Relaxed crystal structures

LaCrS3 (Pnma), relaxed in PBE:
{"group": "Pnma", "cell": {"a": 7.785, "b": 3.813, "c": 13.26}, "sites": [["La", "4c", 0.4109, 0.25, 0.8299], ["Cr", "4c", 0.1519, 0.25, 0.0516], ["S", "4c", 0.302, 0.25, 0.2097], ["S", "4c", 0.1671, 0.25, 0.4964], ["S", "4c", 0.0171, 0.25, 0.8916]]}

LaIrS3 (Pnma), relaxed in PBE:
{"group": "Pnma", "cell": {"a": 7.943, "b": 3.843, "c": 12.941}, "sites": [["La", "4c", 0.3954, 0.25, 0.8284], ["Ir", "4c", 0.1749, 0.25, 0.0487], ["S", "4c", 0.3226, 0.25, 0.2121], ["S", "4c", 0.1563, 0.25, 0.4999], ["S", "4c", -0.0049, 0.25, 0.903]]}

LaAlS3 (Pnma), relaxed in PBE:
{"group": "Pnma", "cell": {"a": 7.948, "b": 3.835, "c": 13.213}, "sites": [["La", "4c", 0.4115, 0.25, 0.8309], ["Al", "4c", 0.1556, 0.25, 0.0552], ["S", "4c", 0.301, 0.25, 0.209], ["S", "4c", 0.1622, 0.25, 0.494], ["S", "4c", 0.0215, 0.25, 0.8934]]}

LaCu3S3 (Cmcm), relaxed in PBE:
{"group": "Cmcm", "cell": {"a": 3.93, "b": 12.795, "c": 10.113}, "sites": [["La", "4c", 0, 0.7511, 0.25], ["Cu", "4c", 0, 0.4765, 0.25], ["Cu", "8f", 0, 0.1246, 0.0323], ["S", "4c", 0, 0.0755, 0.25], ["S", "8f", 0, 0.3553, 0.074]]}

LaCu5S4 (P2/m), relaxed in PBE:
{"group": "P2/m", "cell": {"a": 6.816, "b": 3.989, "c": 6.671, "beta": 86.64}, "sites": [["La", "1a", 0, 0, 0], ["Cu", "1d", 0.5, 0, 0], ["Cu", "2m", 0.6489, 0, 0.3546], ["Cu", "2n", 0.1493, 0.5, 0.3642], ["S", "2m", 0.3146, 0, 0.2771], ["S", "2n", 0.8223, 0.5, 0.2706]]}

LaCu5S4 (P2/c), relaxed in PBE:
{"group": "P2/c", "cell": {"a": 6.666, "b": 7.877, "c": 6.88, "beta": 93.41}, "sites": [["La", "2e", 0, 0.1316, 0.25], ["Cu", "2c", 0, 0.5, 0], ["Cu", "4g", 0.3703, 0.1212, 0.9355], ["Cu", "4g", 0.3551, 0.6247, 0.9414], ["S", "4g", 0.267, 0.1234, 0.5982], ["S", "4g", 0.2788, 0.6303, 0.6004]]}
